Relaxed point defects in CaZn2P2 (P-3m1)

Each is one defect in a periodic cell, named by the atoms that it adds and removes. Nearby atoms may have rearranged, and its site needn't be the most stable one. Unless it was free, the lattice is the bulk crystal's, which may come from another functional.

One P vacancy (Ca10P19Zn20, charge +3), loosely relaxed in r2SCAN+rVV10:
49
Lattice="6.0008 3.4646 6.7801 -4.0005 6.9291 6.7801 -4.0005 -6.9291 6.7801" pbc="T T T"
Zn -1.989 -1.212 4.324
Zn -0.016 2.32 4.501
P -1.993 1.161 4.915
P 1.971 1.177 4.907
Ca -1.917 -3.427 6.709
Ca 0.024 -0.033 6.782
Ca -2.032 3.46 6.785
Ca 2.031 3.479 6.77
P -1.961 -1.183 8.543
P 0.015 2.305 8.52
P 4.02 2.277 8.534
P -2.005 5.772 8.521
P 2.014 5.798 8.515
P 2.013 -1.169 8.557
P -3.995 2.303 8.552
Zn 1.994 1.125 9.246
Zn -1.984 1.162 9.23
Zn 0.011 4.594 9.231
Zn 0.043 -2.306 9.299
Zn -3.985 4.593 9.276
Zn -3.985 -1.898 9.398
Zn 3.607 4.376 9.402
Zn -1.58 7.858 9.396
Zn 0.002 2.315 11.033
Zn -6.061 -1.122 11.103
Zn -1.946 -1.138 11.092
Zn 2.006 -1.129 11.073
Zn -4.018 2.294 11.051
Zn -2.019 5.734 11.096
Zn 1.946 5.814 11.097
P -4.011 -2.328 11.701
P -2.01 1.165 11.729
P -0.009 4.617 11.729
P 0.027 -2.278 11.823
P -6.027 1.164 11.8
P 1.998 1.154 11.786
P -3.993 4.603 11.758
P 1.973 8.083 11.765
Ca -4.006 0.022 13.515
Ca -0.079 0.078 13.471
Ca -1.979 3.474 13.528
Ca 1.994 3.465 13.54
Ca 1.998 10.308 13.503
Ca -0.014 6.893 13.552
P -3.966 2.338 15.324
P 0.006 2.307 15.327
Zn 0.005 4.634 16.042
Zn -1.975 1.147 16.059
Zn -3.981 2.381 17.888

One P vacancy (Ca10P19Zn20, charge -3), relaxed in r2SCAN+rVV10:
49
Lattice="6.0008 3.4646 6.7801 -4.0005 6.9291 6.7801 -4.0005 -6.9291 6.7801" pbc="T T T"
Ca 0.016 0.033 0.088
Zn -0.134 2.268 3.939
Zn -2.022 -1.127 4.331
P 1.908 1.196 4.885
P -2.047 1.118 5.104
Ca -1.96 -3.435 6.819
Ca -3.988 -0.075 6.846
Ca 0.021 0.032 6.778
Ca -1.989 3.448 6.774
Ca 1.996 3.466 6.772
P -1.87 -1.08 8.618
P 2.062 -1.133 8.567
P -3.996 2.268 8.594
P 4.005 2.295 8.595
P 0.045 2.353 8.583
P -2.038 5.709 8.57
P 1.976 5.773 8.614
Zn -2.276 -5.5 8.949
Zn -3.857 -2.578 9.006
Zn 0.101 -2.287 9.242
Zn -4.009 4.569 9.238
Zn 4.145 4.69 9.21
Zn -1.925 1.194 9.266
Zn 2.033 1.159 9.259
Zn -0.036 4.626 9.262
Zn -2.021 5.832 11.024
Zn -5.977 -1.172 11.074
Zn -2.047 -1.183 11.08
Zn 1.993 -1.153 11.107
Zn -4 2.316 11.127
Zn -0.021 2.312 11.115
Zn 2.006 5.742 11.108
P -4.028 -2.408 11.703
P 0.015 -2.304 11.816
P -2.011 1.122 11.824
P 1.98 1.134 11.785
P -6.012 1.157 11.794
P -3.988 4.63 11.78
P -0.027 4.617 11.801
P 1.982 8.095 11.792
Ca -0.016 6.957 13.533
Ca -4.048 0.006 13.618
Ca -1.974 3.454 13.596
Ca 0.087 -0.043 13.703
P 0.023 2.308 15.376
P -3.912 2.353 15.372
Zn -1.957 1.176 16.039
Zn 0.003 4.572 16.064
Zn -4.049 2.306 17.822

One P vacancy (Ca10P19Zn20, charge -1), loosely relaxed in r2SCAN+rVV10:
49
Lattice="6.0008 3.4646 6.7801 -4.0005 6.9291 6.7801 -4.0005 -6.9291 6.7801" pbc="T T T"
Ca 0.034 0.044 0.076
Zn -0.059 2.307 3.953
Zn -2.007 -1.127 4.318
P 1.915 1.197 4.899
P -2.006 1.186 5.002
Ca -1.935 -3.512 6.811
Ca -3.981 -0.022 6.783
Ca 0.026 0.014 6.751
Ca -1.988 3.442 6.793
Ca 2.001 3.442 6.778
P -1.966 -1.213 8.591
P 2.068 -1.173 8.575
P -4.006 2.277 8.571
P 0.035 2.27 8.601
P 4.028 2.356 8.6
P -2.005 5.72 8.573
P 1.963 5.774 8.562
Zn -2.172 -5.602 9.009
Zn -3.992 4.587 9.233
Zn 4.07 4.741 9.229
Zn -3.97 -2.374 9.317
Zn 0.091 -2.316 9.254
Zn -1.992 1.134 9.264
Zn 2.065 1.142 9.271
Zn -0.013 4.592 9.263
Zn -2.008 5.83 11.027
Zn -6.012 -1.155 11.113
Zn -2.014 -1.162 11.107
Zn 1.994 -1.146 11.09
Zn -4.026 2.322 11.087
Zn -0.007 2.314 11.101
Zn 1.986 5.785 11.093
P -4.015 -2.365 11.762
P 0.01 -2.304 11.81
P -2.027 1.146 11.788
P 1.997 1.138 11.819
P -6.019 1.153 11.778
P -3.995 4.623 11.78
P -0.015 4.625 11.785
P 1.979 8.1 11.8
Ca -0.019 6.962 13.533
Ca -4.063 0.028 13.623
Ca -0.05 -0.013 13.571
Ca -1.975 3.462 13.566
P 0.076 2.24 15.355
P -3.877 2.343 15.372
Zn 0.03 4.546 16.042
Zn -1.946 1.15 16.057
Zn -4.044 2.3 17.825

P in place of one Zn atom (Ca10P21Zn19, charge +3), relaxed in r2SCAN+rVV10:
50
Lattice="6.0008 3.4646 6.7801 -4.0005 6.9291 6.7801 -4.0005 -6.9291 6.7801" pbc="T T T"
Zn -1.948 -1.193 4.257
P -0.019 2.329 4.265
P -1.851 1.251 4.912
P 1.836 1.254 4.917
Ca -1.947 -3.448 6.777
Ca 0.022 -0.055 6.842
Ca -4.007 0.027 6.806
Ca -2.058 3.475 6.846
Ca 2.024 3.471 6.831
Ca -4.005 6.877 6.787
P 0.01 2.299 8.549
P 1.998 5.78 8.544
P -1.967 -1.153 8.566
P 2.012 -1.169 8.592
P -3.996 2.303 8.582
P 4.003 2.271 8.564
P -1.982 5.756 8.554
P -3.987 -4.626 8.838
Zn -3.988 -2.185 9.153
Zn 3.905 4.541 9.157
Zn 0.018 4.588 9.244
Zn -1.872 8.013 9.167
Zn 0.036 -2.319 9.273
Zn 1.99 1.131 9.266
Zn -1.988 1.16 9.263
Zn -3.988 4.597 9.261
Zn -6.136 -1.153 11.029
Zn -1.931 -1.168 11.038
Zn -2.029 5.745 11.026
Zn 1.975 5.835 11.022
Zn 2.011 -1.13 11.099
Zn -4.012 2.286 11.091
Zn -0.012 2.307 11.069
P -4.036 -2.501 11.687
P 0.012 -2.287 11.829
P -6.007 1.118 11.817
P -2.023 1.113 11.772
P 2.023 1.204 11.802
P -3.986 4.608 11.779
P 0.01 4.643 11.755
P 1.911 8.069 11.789
Ca -1.982 3.467 13.542
Ca -3.991 -0.007 13.566
Ca -0.028 0.041 13.553
Ca -0.006 6.895 13.608
P -3.957 2.312 15.344
P 0.002 2.332 15.349
Zn -1.984 1.14 16.025
Zn 0.011 4.635 16.065
Zn -4.025 2.39 17.818
